Relaxed structures: P63/mmc Ti(0001) on P63/mmc Be(0001)

7 cells of Ti(0001) on 12 of Be(0001), with [5-4-10] along [1-100]; the film is strained by +1.1% and +1.1% in the plane and −0.6% along its normal. The learned potential PET-MAD placed the film on the substrate, for up to three pairs of terminations. DFT then relaxed up to 6 Å on each side of the interface, with the rest of the substrate held and the rest of the film rigid, and the same atoms of each slab alone.

The interface (Be72Ti35), relaxed in r2SCAN+rVV10:
107
Lattice="0 7.8338 0 -6.7842 -3.9169 0 0 0 33.6" pbc="T T F"
Be -4.524 -2.61 6.674
Be -5.654 -0.652 6.674
Be -3.393 -0.652 6.674
Be -1.132 -0.652 6.674
Be -4.524 1.306 6.674
Be -2.262 1.306 6.674
Be -0.001 1.306 6.674
Be -5.654 3.265 6.674
Be -3.393 3.265 6.674
Be -1.132 3.265 6.674
Be -2.262 5.223 6.674
Be -0.001 5.223 6.674
Be -5.654 -3.261 8.505
Be -4.523 -1.302 8.505
Be -2.261 -1.302 8.505
Be -5.654 0.656 8.505
Be -3.392 0.656 8.505
Be -1.131 0.656 8.505
Be -4.523 2.614 8.505
Be -2.261 2.614 8.505
Be 0 2.614 8.505
Be -3.392 4.573 8.505
Be -1.131 4.573 8.505
Be 0 6.531 8.505
Be -6.781 -2.61 10.29
Be -4.52 -2.61 10.29
Be -5.651 -0.651 10.29
Be -3.389 -0.651 10.29
Be -1.128 -0.651 10.29
Be -6.781 1.307 10.29
Be -4.52 1.307 10.29
Be -2.259 1.307 10.29
Be -5.651 3.266 10.29
Be -3.389 3.266 10.29
Be -1.128 3.266 10.29
Be -2.259 5.224 10.29
Be -6.78 -1.304 12.089
Be -4.528 -1.31 12.079
Be -5.641 0.656 12.102
Be -3.394 0.669 12.082
Be -1.126 0.665 12.078
Be -6.762 2.609 12.082
Be -4.518 2.611 12.108
Be -2.265 2.618 12.102
Be -5.65 4.562 12.103
Be -3.4 4.556 12.082
Be -1.119 4.564 12.077
Be -2.258 6.528 12.061
Be -3.402 -0.626 13.807
Be -2.275 5.2 13.806
Be -1.101 7.179 13.804
Be -6.769 -2.608 13.893
Be -4.521 -2.588 13.892
Be -5.66 -0.647 13.895
Be -2.236 1.295 13.891
Be -1.129 3.251 13.894
Be -0.018 5.209 13.886
Be -4.515 1.308 13.953
Be -5.652 3.257 13.951
Be -3.393 3.269 13.956
Be -2.26 -1.303 15.384
Be -4.445 -1.19 15.684
Be -1.068 0.528 15.671
Be -3.265 0.63 15.712
Be -1.262 4.582 15.668
Be -3.425 4.691 15.715
Be -0.083 6.433 15.701
Be -6.784 -1.309 15.792
Be -5.667 0.665 15.815
Be -2.261 2.601 15.818
Be -5.636 4.564 15.825
Be -4.519 2.606 15.873
Ti -2.275 6.515 17.707
Ti -1.235 1.476 17.95
Ti -0.366 4.215 17.948
Ti -5.213 -1.832 17.958
Ti -4.182 0.951 17.99
Ti -6.135 3.101 17.985
Ti -3.296 3.729 17.992
Ti -6.442 -2.994 20.203
Ti -5.529 -0.188 20.202
Ti -2.543 0.311 20.168
Ti -4.53 2.592 20.232
Ti -1.622 3.121 20.201
Ti -3.546 5.457 20.169
Ti -0.715 5.928 20.167
Ti -5.177 -1.885 22.477
Ti -4.208 0.913 22.477
Ti -1.3 1.473 22.477
Ti -6.146 3.151 22.477
Ti -3.239 3.711 22.477
Ti -0.331 4.27 22.477
Ti -2.27 6.509 22.477
Ti -6.468 -3.003 24.823
Ti -5.499 -0.205 24.823
Ti -2.591 0.354 24.823
Ti -4.53 2.593 24.823
Ti -1.622 3.152 24.823
Ti -3.56 5.39 24.823
Ti -0.653 5.95 24.823
Ti -5.171 -1.874 26.978
Ti -4.202 0.923 26.978
Ti -1.295 1.483 26.978
Ti -6.14 3.162 26.978
Ti -3.233 3.721 26.978
Ti -0.325 4.281 26.978
Ti -2.264 6.519 26.978

The strained slab of P63/mmc Ti(0001) alone (Ti35), relaxed in r2SCAN+rVV10:
35
Lattice="0 7.8338 0 -6.7842 -3.9169 0 0 0 22.4" pbc="T T F"
Ti -5.173 -1.887 6.724
Ti -4.203 0.911 6.724
Ti -1.296 1.471 6.724
Ti -6.142 3.148 6.724
Ti -3.235 3.709 6.724
Ti -0.327 4.269 6.724
Ti -2.265 6.506 6.723
Ti -6.464 -3.006 8.861
Ti -5.496 -0.208 8.86
Ti -2.588 0.351 8.86
Ti -4.526 2.59 8.861
Ti -1.619 3.149 8.861
Ti -3.557 5.389 8.86
Ti -0.651 5.948 8.861
Ti -5.167 -1.887 11.202
Ti -4.198 0.91 11.202
Ti -1.29 1.47 11.202
Ti -6.136 3.149 11.202
Ti -3.229 3.708 11.202
Ti -0.321 4.268 11.202
Ti -2.26 6.506 11.202
Ti -6.458 -3.006 13.548
Ti -5.489 -0.208 13.548
Ti -2.581 0.352 13.548
Ti -4.52 2.59 13.548
Ti -1.612 3.149 13.548
Ti -3.551 5.388 13.548
Ti -0.643 5.947 13.548
Ti -5.161 -1.877 15.703
Ti -4.192 0.921 15.703
Ti -1.285 1.48 15.703
Ti -6.131 3.159 15.703
Ti -3.223 3.719 15.703
Ti -0.316 4.278 15.703
Ti -2.254 6.516 15.703
